Relaxed structures: I-42d CdSnAs2(110) on F-43m SiC(110)

1 cell of CdSnAs2(110) on 4 of SiC(110), with [1-1-1] along [1-1-1]; the film is strained by +2.6% and +0.5% in the plane and −1.4% along its normal. The learned potential PET-MAD placed the film on the substrate, for up to three pairs of terminations. DFT then relaxed up to 6 Å on each side of the interface, with the rest of the substrate held and the rest of the film rigid, and the same atoms of each slab alone.

The interface (22 As, 48 C, 11 Cd, 48 Si and 11 Sn atoms), relaxed in r2SCAN+rVV10:
140
Lattice="6.1523 4.3503 0 -6.1523 4.3503 0 0 0 53.76" pbc="T T F"
C -0.002 1.129 6.582
C -3.079 5.479 6.582
C -0.002 5.479 6.582
C 3.074 5.479 6.582
Si -1.542 1.952 6.82
Si 1.534 1.952 6.82
Si -1.542 6.303 6.82
Si 1.534 6.303 6.82
Si -0.001 0.003 8.051
C -4.616 3.291 8.089
C -1.54 3.291 8.089
C 1.536 3.291 8.089
C 4.612 3.291 8.089
Si -3.077 4.353 8.051
Si -0.001 4.353 8.051
Si 3.075 4.353 8.051
C -0.002 1.085 9.633
C -3.078 5.435 9.633
C -0.002 5.435 9.633
C 3.075 5.435 9.633
Si -1.539 2.173 9.66
Si 1.537 2.173 9.66
Si -1.539 6.523 9.66
Si 1.537 6.523 9.66
Si -0.001 0.003 11.174
C -4.616 3.267 11.178
C -1.54 3.267 11.178
C 1.536 3.267 11.178
C 4.613 3.267 11.178
Si -3.077 4.353 11.174
Si -0.001 4.353 11.174
Si 3.075 4.353 11.174
C 0 1.088 12.713
Si -1.538 2.175 12.713
Si 1.538 2.175 12.713
C -3.076 5.438 12.713
C 0 5.438 12.713
C 3.076 5.438 12.713
Si -1.538 6.526 12.713
Si 1.538 6.526 12.713
Si 0 0 14.251
C -4.614 3.263 14.251
C -1.538 3.263 14.251
C 1.538 3.263 14.251
C 4.614 3.263 14.251
Si -3.076 4.35 14.251
Si 0 4.35 14.251
Si 3.076 4.35 14.251
C 0 1.088 15.789
Si -1.538 2.175 15.789
Si 1.538 2.175 15.789
C -3.076 5.438 15.789
C 0 5.438 15.789
C 3.076 5.438 15.789
Si -1.538 6.526 15.789
Si 1.538 6.526 15.789
Si 0 0 17.327
C -4.614 3.263 17.327
C -1.538 3.263 17.327
C 1.538 3.263 17.327
C 4.614 3.263 17.327
Si -3.076 4.35 17.327
Si 0 4.35 17.327
Si 3.076 4.35 17.327
C -0.002 1.086 18.87
Si -1.535 2.178 18.867
Si 1.531 2.179 18.869
C -3.077 5.446 18.863
C -0.002 5.438 18.872
C 3.076 5.442 18.861
Si -1.534 6.529 18.873
Si 1.533 6.528 18.865
Si 0.006 0.003 20.416
C -1.538 3.261 20.404
C 1.531 3.259 20.405
Si -3.081 4.341 20.379
Si 3.071 4.34 20.38
Si -0.001 4.353 20.419
C -1.536 7.614 20.422
C 1.535 7.605 20.397
C -3.08 5.469 21.936
C 3.081 5.459 21.927
C 0.001 1.106 21.965
Si -1.529 2.174 21.961
Si 1.53 2.19 21.989
C 0 5.451 21.981
Si -1.53 6.511 21.97
Si 1.532 6.529 21.977
Si -3.11 4.138 23.194
Si 3.032 4.162 23.214
C -1.55 3.313 23.431
C -4.605 3.26 23.451
C 1.544 3.276 23.481
C 4.607 3.312 23.483
Si -6.086 4.31 23.46
Si 0.031 4.28 23.474
Cd -1.845 2.588 25.555
As -0.052 0.725 25.675
Sn -1.411 7.231 25.673
As -0.279 4.911 25.777
As 3.008 2.858 27.619
As -3.219 2.828 27.725
Sn 1.512 4.993 27.675
Cd -4.613 5.055 27.724
As -0.081 4.986 29.746
As -0.077 0.665 29.801
Sn -1.589 2.824 29.779
Cd -1.605 7.18 29.776
As 2.986 2.817 31.922
As -3.144 2.851 31.888
Sn -4.673 5.005 31.906
Cd 1.476 5.017 31.893
As -0.09 0.641 34.017
Cd -1.6 2.841 34.046
Sn -1.596 7.181 34.032
As -0.068 5.025 34.05
As -3.167 2.817 36.19
As 3.008 2.851 36.156
Cd -4.676 5.017 36.161
Sn 1.48 5.005 36.173
As -0.068 0.674 38.318
Sn -1.596 2.83 38.299
As -0.09 4.992 38.285
Cd -1.6 7.191 38.313
As -3.144 2.851 40.423
Sn -4.673 5.005 40.441
Cd 1.476 5.017 40.429
As 2.986 2.817 40.458
Cd -1.57 2.846 42.542
As -0.063 0.638 42.586
As -0.045 5.029 42.574
Sn -1.596 7.173 42.561
As 2.99 2.837 44.675
As -3.17 2.893 44.699
Sn 1.522 5.035 44.716
Cd -4.76 5.046 44.847
Sn -1.16 2.749 46.342
Cd -1.147 7.293 46.355
As 0.106 4.968 46.926
As 0.103 0.738 47.187

The strained slab of I-42d CdSnAs2(110) alone (22 As, 11 Cd and 11 Sn atoms), relaxed in r2SCAN+rVV10:
44
Lattice="6.1523 4.3503 0 -6.1523 4.3503 0 0 0 35.84" pbc="T T F"
As 0.075 0.603 6.882
As 0.083 5.083 7.182
Cd -1.149 2.753 7.743
Sn -1.171 7.304 7.784
Cd -4.805 4.972 9.239
As -3.17 2.847 9.426
As 2.941 2.795 9.378
Sn 1.503 5.011 9.376
As -0.079 0.691 11.517
Sn -1.61 2.855 11.533
As -0.064 4.999 11.493
Cd -1.602 7.18 11.544
As -3.161 2.853 13.636
Cd 1.459 5.019 13.641
As 2.968 2.819 13.67
Sn -4.69 5.007 13.653
As -0.107 0.643 15.765
Cd -1.617 2.843 15.793
As -0.085 5.027 15.798
Sn -1.613 7.183 15.779
As -3.184 2.819 17.938
As 2.991 2.853 17.903
Cd -4.693 5.019 17.909
Sn 1.462 5.007 17.921
Sn -1.613 2.832 20.047
As -0.107 4.994 20.032
As -0.085 0.677 20.065
Cd -1.617 7.194 20.061
As 2.968 2.819 22.205
As -3.161 2.853 22.171
Sn -4.69 5.007 22.188
Cd 1.459 5.019 22.176
As -0.08 0.64 24.333
Cd -1.587 2.848 24.289
As -0.063 5.031 24.322
Sn -1.613 7.175 24.308
As 2.973 2.84 26.423
As -3.187 2.895 26.447
Sn 1.505 5.037 26.463
Cd -4.777 5.048 26.595
Sn -1.177 2.751 28.089
Cd -1.165 7.295 28.102
As 0.089 4.971 28.674
As 0.085 0.74 28.934
